Relaxed structures from a DFT study of Ge on W's site at the 1/2⟨111⟩ 71° mixed dislocation in W (Im-3m)

They can include metastable forms and reference structures, such as a clean host or a free molecule. Learned potentials proposed many of the starting structures, and made any amorphous part.

The defect in the dipole's cell (GeW608), relaxed in PBEsol with the first 426 atoms held:
609
Lattice="37.532 0 -0.4553 1.2473 31.2353 0.4388 0 0 8.1959" pbc="T T T"
W 36.922 8.81 -0.157
W 33.022 10.916 -0.154
W 36.726 13.341 -0.213
W 25.342 1.913 -0.13
W 33.29 2.059 -0.055
W 29.279 4.149 -0.1
W 21.42 4.219 -0.142
W 37.208 4.397 -0.07
W 25.363 6.362 -0.116
W 33.159 6.452 -0.11
W 17.566 6.561 -0.118
W 29.231 8.595 -0.12
W 21.526 8.669 -0.101
W 25.385 10.83 -0.106
W 17.797 11.057 -0.054
W 29.192 13.066 -0.135
W 21.614 13.177 -0.065
W 37.399 0.061 0.01
W 13.908 8.953 -0.039
W 6.756 9.249 0.12
W 10.371 11.446 0.058
W 2.994 11.273 0.212
W 26.29 24.372 0.174
W 22.369 26.709 0.159
W 22.564 31.059 0.244
W 3.523 6.744 0.343
W 26.559 28.706 0.284
W 30.724 26.583 0.443
W 30.574 30.956 0.372
W 3.838 2.419 0.469
W 34.691 28.949 0.456
W 7.907 4.784 0.565
W 35.304 20.107 0.642
W 34.958 24.601 0.555
W 20.04 2.066 0.737
W 11.978 2.424 0.666
W 35.546 11.012 0.735
W 35.432 15.554 0.689
W 31.661 17.626 0.715
W 31.445 22.164 0.694
W 27.98 1.911 0.811
W 24.043 4.155 0.781
W 31.907 4.207 0.823
W 16.131 4.413 0.751
W 27.957 6.356 0.797
W 20.171 6.474 0.792
W 35.771 6.537 0.798
W 12.288 6.76 0.789
W 24.091 8.611 0.802
W 31.803 8.641 0.783
W 16.423 8.842 0.838
W 27.934 10.818 0.79
W 20.313 10.959 0.836
W 24.13 13.098 0.822
W 31.718 13.124 0.751
W 27.919 15.289 0.785
W 24.166 17.601 0.849
W 27.91 19.725 0.782
W 35.968 2.169 0.872
W 12.826 11.303 0.92
W 20.399 15.504 0.876
W 24.369 22.143 0.865
W 9.076 9.259 1.008
W 1.271 26.945 0.972
W 5.451 11.428 1.072
W 1.678 13.475 1.123
W 1.591 18.018 1.079
W 25.101 26.576 1.12
W 21.138 28.942 1.104
W 1.912 8.925 1.174
W 25.244 30.956 1.188
W 2.36 4.516 1.311
W 6.277 6.861 1.318
W 29.261 28.708 1.277
W 33.258 31.059 1.315
W 2.561 0.18 1.399
W 6.558 2.53 1.437
W 29.542 24.377 1.395
W 33.459 26.722 1.402
W 37.383 29.07 1.386
W 37.806 20.226 1.523
W 33.908 22.313 1.539
W 37.581 24.701 1.46
W 14.682 2.297 1.61
W 10.719 4.663 1.593
W 34.229 13.221 1.635
W 37.92 15.684 1.569
W 34.142 17.763 1.59
W 30.37 19.81 1.641
W 22.698 1.971 1.667
W 30.627 1.967 1.747
W 26.66 4.128 1.707
W 18.784 4.309 1.671
W 34.549 4.293 1.742
W 22.768 6.404 1.702
W 30.556 6.389 1.712
W 14.949 6.658 1.708
W 26.66 8.584 1.707
W 18.968 8.748 1.732
W 34.368 8.715 1.682
W 30.483 10.849 1.685
W 22.843 10.88 1.731
W 26.659 13.057 1.709
W 30.436 15.331 1.663
W 26.661 17.521 1.716
W 26.745 21.979 1.705
W 11.452 9.096 1.848
W 15.3 11.17 1.795
W 19.111 13.28 1.779
W 22.894 15.396 1.759
W 22.994 19.936 1.793
W 7.911 11.514 1.931
W 23.532 24.479 1.924
W 4.376 9.074 2.019
W 4.16 13.613 1.998
W 23.842 28.814 2.048
W 19.877 31.177 2.043
W 0.517 11.131 2.072
W 27.912 26.455 2.149
W 27.909 30.916 2.146
W 0.861 6.637 2.158
W 31.981 28.82 2.245
W 35.952 31.177 2.249
W 1.129 2.289 2.257
W 5.096 4.655 2.27
W 36.144 26.841 2.329
W 9.261 2.533 2.429
W 36.43 22.428 2.415
W 32.297 24.494 2.371
W 17.369 2.176 2.541
W 9.531 6.867 2.54
W 36.726 13.341 2.519
W 32.94 15.429 2.542
W 36.627 17.897 2.471
W 32.826 19.965 2.501
W 25.342 1.913 2.602
W 29.279 4.149 2.632
W 21.42 4.219 2.59
W 13.451 4.529 2.555
W 25.363 6.362 2.616
W 33.159 6.452 2.622
W 17.566 6.561 2.614
W 29.231 8.595 2.612
W 21.526 8.669 2.631
W 36.922 8.81 2.575
W 25.385 10.83 2.626
W 33.022 10.916 2.578
W 29.192 13.066 2.597
W 25.4 15.314 2.639
W 29.167 17.53 2.582
W 29.065 21.989 2.593
W 37.399 0.061 2.742
W 33.29 2.059 2.677
W 37.208 4.397 2.662
W 13.908 8.953 2.693
W 17.797 11.057 2.678
W 21.614 13.177 2.667
W 21.683 17.723 2.705
W 25.449 19.793 2.655
W 10.371 11.446 2.79
W 2.529 29.18 2.769
W 6.756 9.249 2.852
W 2.994 11.273 2.944
W 2.88 15.809 2.904
W 26.289 24.372 2.905
W 22.369 26.709 2.891
W 26.559 28.706 3.016
W 22.564 31.059 2.976
W 3.523 6.744 3.075
W 30.574 30.956 3.104
W 3.838 2.419 3.201
W 30.724 26.583 3.175
W 34.69 28.949 3.188
W 7.907 4.784 3.297
W 34.958 24.601 3.287
W 11.978 2.424 3.398
W 35.432 15.554 3.421
W 31.661 17.626 3.447
W 35.304 20.107 3.374
W 31.445 22.164 3.426
W 27.98 1.911 3.543
W 20.04 2.066 3.469
W 24.043 4.155 3.513
W 16.131 4.413 3.483
W 27.957 6.356 3.529
W 20.171 6.474 3.524
W 35.771 6.537 3.53
W 12.288 6.76 3.521
W 24.091 8.611 3.534
W 31.803 8.641 3.515
W 27.934 10.818 3.522
W 35.546 11.012 3.467
W 31.718 13.124 3.483
W 27.919 15.289 3.517
W 27.909 19.725 3.514
W 35.968 2.169 3.604
W 31.907 4.207 3.555
W 16.423 8.842 3.57
W 20.313 10.959 3.568
W 24.13 13.098 3.554
W 20.399 15.504 3.608
W 24.166 17.601 3.581
W 24.369 22.143 3.597
W 9.076 9.259 3.741
W 12.826 11.303 3.652
W 1.271 26.945 3.704
W 5.451 11.428 3.804
W 1.591 18.018 3.811
W 21.138 28.942 3.835
W 1.912 8.925 3.906
W 1.678 13.475 3.855
W 25.101 26.576 3.852
W 25.244 30.956 3.92
W 2.36 4.516 4.043
W 6.277 6.861 4.05
W 29.261 28.708 4.009
W 33.258 31.059 4.047
W 2.561 0.18 4.131
W 29.542 24.378 4.127
W 33.459 26.722 4.134
W 37.383 29.07 4.118
W 6.558 2.53 4.169
W 37.581 24.701 4.192
W 14.682 2.297 4.342
W 10.719 4.663 4.325
W 37.92 15.684 4.301
W 34.142 17.763 4.322
W 37.806 20.226 4.255
W 33.908 22.313 4.271
W 22.698 1.971 4.399
W 26.66 4.128 4.439
W 18.784 4.309 4.403
W 22.768 6.404 4.434
W 30.556 6.389 4.444
W 14.949 6.658 4.44
W 26.66 8.584 4.439
W 34.368 8.715 4.414
W 30.483 10.849 4.417
W 26.659 13.057 4.441
W 34.229 13.221 4.367
W 30.436 15.331 4.395
W 26.661 17.521 4.448
W 30.37 19.81 4.373
W 26.745 21.979 4.436
W 30.627 1.967 4.479
W 34.549 4.293 4.474
W 18.968 8.748 4.464
W 22.843 10.88 4.463
W 15.3 11.17 4.526
W 19.111 13.28 4.511
W 22.894 15.396 4.491
W 22.995 19.936 4.525
W 11.452 9.096 4.58
W 7.911 11.514 4.663
W 4.16 13.613 4.73
W 23.532 24.479 4.656
W 4.376 9.074 4.751
W 0.517 11.131 4.804
W 23.842 28.814 4.78
W 19.877 31.177 4.775
W 0.861 6.637 4.89
W 27.912 26.455 4.881
W 27.908 30.916 4.878
W 1.129 2.289 4.989
W 5.096 4.655 5.002
W 31.981 28.82 4.977
W 35.952 31.177 4.981
W 36.43 22.428 5.147
W 32.297 24.494 5.102
W 36.144 26.841 5.061
W 9.261 2.533 5.161
W 36.627 17.897 5.203
W 32.826 19.965 5.233
W 25.342 1.913 5.334
W 17.369 2.176 5.273
W 21.42 4.219 5.322
W 13.451 4.529 5.287
W 25.363 6.362 5.348
W 17.566 6.561 5.346
W 9.53 6.866 5.272
W 29.231 8.595 5.344
W 36.922 8.81 5.307
W 33.022 10.916 5.31
W 29.192 13.066 5.329
W 36.726 13.341 5.251
W 32.94 15.429 5.274
W 29.167 17.53 5.314
W 29.065 21.989 5.325
W 33.29 2.059 5.409
W 29.279 4.149 5.364
W 37.207 4.397 5.394
W 33.159 6.452 5.354
W 21.526 8.669 5.363
W 13.908 8.953 5.425
W 25.385 10.83 5.358
W 17.797 11.057 5.41
W 21.614 13.177 5.399
W 25.4 15.314 5.371
W 21.683 17.723 5.437
W 25.449 19.793 5.387
W 37.399 0.061 5.474
W 10.371 11.446 5.522
W 2.529 29.18 5.501
W 6.756 9.249 5.584
W 2.88 15.809 5.636
W 26.29 24.372 5.637
W 22.369 26.709 5.623
W 2.994 11.273 5.676
W 26.559 28.706 5.748
W 22.564 31.059 5.708
W 3.523 6.744 5.807
W 30.574 30.956 5.836
W 3.838 2.419 5.933
W 30.724 26.583 5.907
W 34.69 28.949 5.92
W 7.907 4.784 6.029
W 34.958 24.601 6.019
W 11.978 2.424 6.13
W 35.304 20.107 6.106
W 20.04 2.066 6.201
W 24.043 4.155 6.245
W 16.131 4.413 6.215
W 31.803 8.641 6.246
W 35.546 11.012 6.199
W 31.718 13.124 6.215
W 27.919 15.289 6.249
W 35.432 15.554 6.153
W 31.661 17.626 6.179
W 27.909 19.725 6.246
W 31.445 22.164 6.158
W 27.98 1.911 6.275
W 35.968 2.169 6.336
W 31.907 4.207 6.287
W 27.957 6.356 6.261
W 20.171 6.474 6.256
W 35.771 6.537 6.262
W 12.288 6.76 6.253
W 24.091 8.611 6.266
W 16.423 8.842 6.302
W 27.934 10.818 6.254
W 20.313 10.959 6.3
W 24.13 13.098 6.286
W 20.399 15.504 6.34
W 24.166 17.601 6.313
W 24.369 22.143 6.329
W 12.826 11.303 6.384
W 1.271 26.945 6.436
W 9.076 9.26 6.472
W 5.451 11.428 6.536
W 1.591 18.018 6.543
W 1.912 8.925 6.638
W 1.678 13.475 6.587
W 25.101 26.576 6.584
W 21.138 28.942 6.567
W 29.261 28.708 6.741
W 25.244 30.956 6.652
W 2.36 4.516 6.775
W 6.277 6.861 6.782
W 33.258 31.059 6.779
W 2.561 0.18 6.863
W 6.558 2.53 6.901
W 29.542 24.377 6.859
W 37.581 24.701 6.924
W 33.459 26.722 6.866
W 37.383 29.07 6.85
W 37.92 15.684 7.033
W 37.806 20.226 6.987
W 33.908 22.313 7.003
W 22.698 1.971 7.132
W 14.682 2.297 7.074
W 18.784 4.309 7.135
W 10.719 4.663 7.057
W 34.368 8.715 7.146
W 30.483 10.849 7.149
W 34.229 13.221 7.099
W 30.436 15.331 7.127
W 34.142 17.763 7.054
W 30.37 19.81 7.105
W 30.627 1.967 7.211
W 26.66 4.128 7.171
W 34.549 4.293 7.206
W 22.768 6.404 7.166
W 30.556 6.389 7.176
W 14.949 6.658 7.172
W 26.66 8.584 7.171
W 18.968 8.748 7.196
W 22.843 10.88 7.195
W 26.659 13.057 7.173
W 19.111 13.28 7.243
W 22.894 15.396 7.223
W 26.661 17.521 7.18
W 26.745 21.979 7.169
W 11.452 9.096 7.312
W 15.3 11.17 7.259
W 22.995 19.936 7.257
W 7.911 11.514 7.395
W 23.532 24.479 7.388
W 4.376 9.074 7.483
W 0.517 11.131 7.536
W 4.16 13.613 7.462
W 23.842 28.814 7.512
W 19.877 31.177 7.507
W 0.861 6.637 7.622
W 27.912 26.455 7.613
W 27.909 30.916 7.61
W 1.129 2.289 7.721
W 5.096 4.655 7.734
W 31.981 28.82 7.709
W 35.952 31.177 7.713
W 32.297 24.494 7.835
W 36.144 26.841 7.793
W 9.261 2.532 7.893
W 36.627 17.897 7.935
W 36.43 22.428 7.879
W 17.369 2.176 8.005
W 13.451 4.529 8.019
W 9.531 6.866 8.004
W 32.94 15.429 8.006
W 29.167 17.53 8.046
W 32.826 19.965 7.965
W 25.4 15.314 8.103
W 25.449 19.793 8.119
W 29.065 21.989 8.057
W 21.683 17.723 8.169
W 2.529 29.18 8.234
W 2.88 15.809 8.368
W 6.653 13.708 0.131
W 7.911 0.323 0.569
W 15.942 0.061 0.671
W 16.619 13.394 0.892
W 16.709 17.96 0.935
W 20.521 20.069 0.919
W 9.159 13.718 0.997
W 12.926 15.844 0.956
W 9.164 18.186 1.004
W 5.339 20.392 1.029
W 12.971 20.369 0.978
W 1.453 22.524 1.032
W 16.848 22.492 0.982
W 9.175 22.655 1.002
W 20.871 24.581 1.006
W 13.044 24.824 1.008
W 5.266 24.85 1.003
W 17.035 26.929 1.043
W 9.163 27.107 1.008
W 5.193 29.272 0.968
W 13.122 29.267 1.047
W 5.385 15.908 1.051
W 10.575 0.281 1.526
W 15.42 15.736 1.838
W 19.2 17.848 1.822
W 11.654 13.64 1.864
W 7.901 15.95 1.93
W 11.692 18.139 1.894
W 15.508 20.277 1.879
W 7.884 20.421 1.927
W 19.399 22.397 1.878
W 4.019 22.598 1.931
W 11.729 22.629 1.937
W 15.651 24.767 1.925
W 7.86 24.882 1.919
W 3.915 27.032 1.892
W 11.779 27.087 1.935
W 7.839 29.329 1.905
W 4.104 18.115 1.963
W 19.688 26.825 1.963
W 15.779 29.172 1.977
W 5.246 0.281 2.342
W 13.256 0.181 2.468
W 14.136 13.515 2.74
W 17.911 15.62 2.722
W 10.418 15.928 2.805
W 14.202 18.07 2.776
W 6.632 18.174 2.848
W 18.023 20.186 2.767
W 10.435 20.407 2.817
W 21.912 22.286 2.753
W 6.599 22.644 2.831
W 14.296 22.569 2.812
W 18.252 24.675 2.83
W 2.66 24.787 2.823
W 10.455 24.88 2.828
W 6.545 27.091 2.813
W 10.478 29.323 2.843
W 6.654 13.709 2.864
W 2.798 20.323 2.867
W 14.395 27.012 2.852
W 18.452 29.063 2.904
W 7.912 0.323 3.301
W 15.942 0.061 3.404
W 16.62 13.394 3.624
W 9.16 13.717 3.729
W 12.927 15.847 3.689
W 16.706 17.961 3.668
W 9.166 18.19 3.74
W 20.521 20.069 3.652
W 12.978 20.356 3.718
W 16.842 22.49 3.718
W 9.159 22.654 3.743
W 20.872 24.581 3.739
W 5.267 24.848 3.736
W 13.054 24.837 3.747
W 9.166 27.103 3.743
W 5.192 29.272 3.701
W 5.384 15.908 3.784
W 5.34 20.394 3.762
W 1.453 22.523 3.764
W 17.033 26.93 3.777
W 13.123 29.265 3.78
W 10.576 0.281 4.258
W 11.655 13.64 4.596
W 15.421 15.735 4.569
W 19.199 17.847 4.554
W 11.689 18.139 4.621
W 15.51 20.279 4.607
W 19.396 22.397 4.608
W 11.731 22.628 4.618
W 7.862 24.885 4.646
W 3.914 27.031 4.623
W 7.841 29.327 4.636
W 7.902 15.952 4.661
W 4.104 18.116 4.695
W 7.886 20.419 4.654
W 4.017 22.598 4.662
W 15.652 24.764 4.653
W 19.687 26.825 4.694
W 11.776 27.086 4.663
W 15.781 29.174 4.708
W 5.246 0.281 5.074
W 13.256 0.18 5.201
W 14.137 13.516 5.472
W 17.91 15.62 5.455
W 10.42 15.926 5.539
W 14.205 18.066 5.512
W 18.023 20.183 5.5
W 21.912 22.286 5.485
W 6.542 27.09 5.547
W 6.654 13.709 5.596
W 6.63 18.175 5.581
W 2.799 20.323 5.6
W 10.442 20.42 5.558
W 6.594 22.645 5.567
W 14.279 22.569 5.554
W 18.253 24.677 5.564
W 2.661 24.787 5.556
W 10.464 24.866 5.569
W 14.398 27.016 5.588
W 18.451 29.063 5.637
W 10.479 29.325 5.576
W 7.911 0.322 6.033
W 15.944 0.062 6.136
W 16.62 13.392 6.356
W 12.926 15.846 6.419
W 16.708 17.961 6.399
W 20.52 20.07 6.384
W 12.985 20.342 6.439
W 16.853 22.49 6.444
W 5.194 29.272 6.432
W 9.16 13.719 6.461
W 5.385 15.908 6.516
W 9.162 18.181 6.466
W 5.341 20.392 6.493
W 1.451 22.524 6.496
W 9.146 22.654 6.464
W 20.87 24.581 6.47
W 5.267 24.85 6.467
W 13.061 24.848 6.47
W 17.034 26.929 6.507
W 9.159 27.112 6.469
W 13.122 29.265 6.511
W 10.575 0.282 6.99
W 11.654 13.639 7.328
W 15.42 15.738 7.3
W 19.2 17.847 7.286
W 15.506 20.28 7.342
W 19.395 22.397 7.342
W 7.903 15.953 7.395
W 4.103 18.115 7.427
W 11.691 18.141 7.356
W 7.889 20.422 7.388
W 4.021 22.598 7.393
Ge 11.729 22.63 7.374
W 15.648 24.764 7.386
W 7.865 24.882 7.381
W 19.688 26.826 7.427
W 3.914 27.032 7.355
W 11.777 27.082 7.397
W 15.779 29.171 7.439
W 7.842 29.325 7.37
W 5.245 0.283 7.806
W 13.256 0.179 7.933
W 14.137 13.517 8.204
W 17.909 15.62 8.186
W 14.208 18.059 8.246
W 18.021 20.184 8.232
W 21.914 22.286 8.216
W 10.42 15.928 8.271
W 6.631 18.175 8.313
W 2.8 20.324 8.332
W 10.43 20.396 8.292
W 6.588 22.644 8.301
W 14.309 22.568 8.286
W 18.252 24.677 8.296
W 2.662 24.786 8.287
W 10.447 24.893 8.303
W 14.402 27.021 8.322
W 6.544 27.089 8.279
W 10.479 29.323 8.308
W 18.451 29.062 8.368
